Relaxed structures from a DFT study of the reaction H2* → 2 H* on Ir(111) precovered with 2.5 (MeCp) per nm²

They can include metastable forms and reference structures, such as a clean host or a free molecule. Learned potentials proposed many of the starting structures, and made any amorphous part.

A slab (C24H28Ir150), relaxed in rev-vdW-DF2 with the first 100 atoms held:
202
Lattice="13.643 0 0 -6.8215 11.8152 0 0 0 27.5" pbc="T T F"
Ir 1.364 0.788 6
Ir 4.093 0.788 6
Ir 6.821 0.788 6
Ir 9.55 0.788 6
Ir 12.279 0.788 6
Ir 0 3.151 6
Ir 2.729 3.151 6
Ir 5.457 3.151 6
Ir 8.186 3.151 6
Ir 10.914 3.151 6
Ir -1.364 5.514 6
Ir 1.364 5.514 6
Ir 4.093 5.514 6
Ir 6.822 5.514 6
Ir 9.55 5.514 6
Ir -2.729 7.877 6
Ir 0 7.877 6
Ir 2.729 7.877 6
Ir 5.457 7.877 6
Ir 8.186 7.877 6
Ir -4.093 10.24 6
Ir -1.364 10.24 6
Ir 1.364 10.24 6
Ir 4.093 10.24 6
Ir 6.822 10.24 6
Ir 0 0 8.228
Ir 2.729 0 8.228
Ir 5.457 0 8.228
Ir 8.186 0 8.228
Ir 10.914 0 8.228
Ir -1.364 2.363 8.228
Ir 1.364 2.363 8.228
Ir 4.093 2.363 8.228
Ir 6.822 2.363 8.228
Ir 9.55 2.363 8.228
Ir -2.729 4.726 8.228
Ir 0 4.726 8.228
Ir 2.729 4.726 8.228
Ir 5.457 4.726 8.228
Ir 8.186 4.726 8.228
Ir -4.093 7.089 8.228
Ir -1.364 7.089 8.228
Ir 1.364 7.089 8.228
Ir 4.093 7.089 8.228
Ir 6.821 7.089 8.228
Ir -5.457 9.452 8.228
Ir -2.729 9.452 8.228
Ir 0 9.452 8.228
Ir 2.729 9.452 8.228
Ir 5.457 9.452 8.228
Ir 0 1.575 10.456
Ir 2.729 1.575 10.456
Ir 5.457 1.575 10.456
Ir 8.186 1.575 10.456
Ir 10.914 1.575 10.456
Ir -1.364 3.938 10.456
Ir 1.364 3.938 10.456
Ir 4.093 3.938 10.456
Ir 6.822 3.938 10.456
Ir 9.55 3.938 10.456
Ir -2.729 6.301 10.456
Ir 0 6.301 10.456
Ir 2.729 6.301 10.456
Ir 5.457 6.301 10.456
Ir 8.186 6.301 10.456
Ir -4.093 8.665 10.456
Ir -1.364 8.665 10.456
Ir 1.364 8.665 10.456
Ir 4.093 8.665 10.456
Ir 6.821 8.665 10.456
Ir -5.457 11.027 10.456
Ir -2.729 11.027 10.456
Ir 0 11.027 10.456
Ir 2.729 11.027 10.456
Ir 5.457 11.027 10.456
Ir 1.364 0.788 12.684
Ir 4.093 0.788 12.684
Ir 6.821 0.788 12.684
Ir 9.55 0.788 12.684
Ir 12.279 0.788 12.684
Ir 0 3.151 12.684
Ir 2.729 3.151 12.684
Ir 5.457 3.151 12.684
Ir 8.186 3.151 12.684
Ir 10.914 3.151 12.684
Ir -1.364 5.514 12.684
Ir 1.364 5.514 12.684
Ir 4.093 5.514 12.684
Ir 6.822 5.514 12.684
Ir 9.55 5.514 12.684
Ir -2.729 7.877 12.684
Ir 0 7.877 12.684
Ir 2.729 7.877 12.684
Ir 5.457 7.877 12.684
Ir 8.186 7.877 12.684
Ir -4.093 10.24 12.684
Ir -1.364 10.24 12.684
Ir 1.364 10.24 12.684
Ir 4.093 10.24 12.684
Ir 6.822 10.24 12.684
Ir 2.736 0.007 14.912
Ir 5.442 0.01 14.903
Ir 10.919 0.001 14.907
Ir -1.366 2.364 14.914
Ir 4.09 2.352 14.911
Ir 6.818 2.363 14.9
Ir 9.574 2.356 14.913
Ir -2.721 4.72 14.893
Ir 0.003 4.723 14.91
Ir 2.713 4.711 14.902
Ir 5.455 4.743 14.907
Ir 8.187 4.743 14.906
Ir -1.349 7.083 14.908
Ir 1.352 7.077 14.899
Ir 4.101 7.078 14.917
Ir 6.821 7.082 14.905
Ir 9.541 7.075 14.904
Ir 8.181 9.448 14.89
Ir -2.734 9.473 14.918
Ir 0 9.451 14.874
Ir 2.737 9.458 14.892
Ir 5.468 9.461 14.917
Ir 1.373 11.813 14.894
Ir 6.804 11.811 14.903
Ir 1.38 2.371 14.955
Ir 0.003 1.556 17.033
Ir 8.162 1.591 17.042
Ir 6.814 3.906 17.043
Ir -2.742 6.312 17.047
Ir 2.739 6.309 17.045
Ir 4.056 8.642 17.032
Ir -4.073 8.655 17.044
Ir -5.482 10.998 17.044
Ir 0.017 11.009 17.049
Ir 5.484 1.582 17.148
Ir 9.554 3.942 17.058
Ir -1.394 3.963 17.126
Ir 4.091 3.955 17.054
Ir -1.354 8.676 17.06
Ir 1.349 8.687 17.055
Ir 6.831 8.665 17.123
Ir 2.682 11.014 17.152
Ir 2.704 1.573 17.268
Ir 10.894 1.601 17.296
Ir 1.36 3.951 17.288
Ir 5.437 6.285 17.294
Ir 8.218 6.284 17.299
Ir -0.007 6.366 17.295
Ir -2.723 10.976 17.274
Ir 5.451 11.004 17.256
C 4.985 1.267 19.207
C -0.931 4.295 19.174
C 6.813 8.13 19.18
C 4.522 10.687 19.231
C 3.154 11.305 19.208
C 2.628 0.755 19.296
C 10.244 0.968 19.265
C 11.662 1.204 19.316
C 3.59 1.822 19.251
C 0.445 3.704 19.265
C 1.417 4.764 19.32
C -0.718 5.767 19.265
C 6.133 5.834 19.326
C 5.649 7.188 19.273
C 8.015 7.25 19.273
C -3.444 11.283 19.301
C -2.04 11.594 19.252
C 5.534 11.705 19.302
C 7.632 5.864 19.365
C 0.687 6.068 19.36
H 4.652 9.681 19.63
H 9.509 1.643 19.712
H 0.616 2.713 19.688
H 3.413 2.811 19.678
H -1.488 6.428 19.672
H 4.692 7.492 19.701
H 8.963 7.623 19.667
H -1.267 10.938 19.659
H 1.646 0.836 19.764
H 12.113 2.064 19.799
H 8.228 3.827 19.816
H -1.718 3.895 19.826
H 2.399 4.678 19.791
H 5.578 5.016 19.79
H 2.246 7.483 19.847
H 6.802 9.02 19.823
H -3.858 10.381 19.754
H 6.511 11.566 19.77
H 6.969 1.431 20.068
H 6.024 2.93 20.124
H 9.488 5.052 20.097
H 0.587 8.094 20.072
H 2.072 9.689 20.149
H 1.171 11.215 20.075
C 5.959 1.837 20.22
C 8.408 4.854 20.168
C 1.23 7.208 20.169
C 2.168 10.778 20.229
H 8.108 4.915 21.231
H 1.27 6.917 21.236
H 5.635 1.595 21.251
H 2.505 11.027 21.254
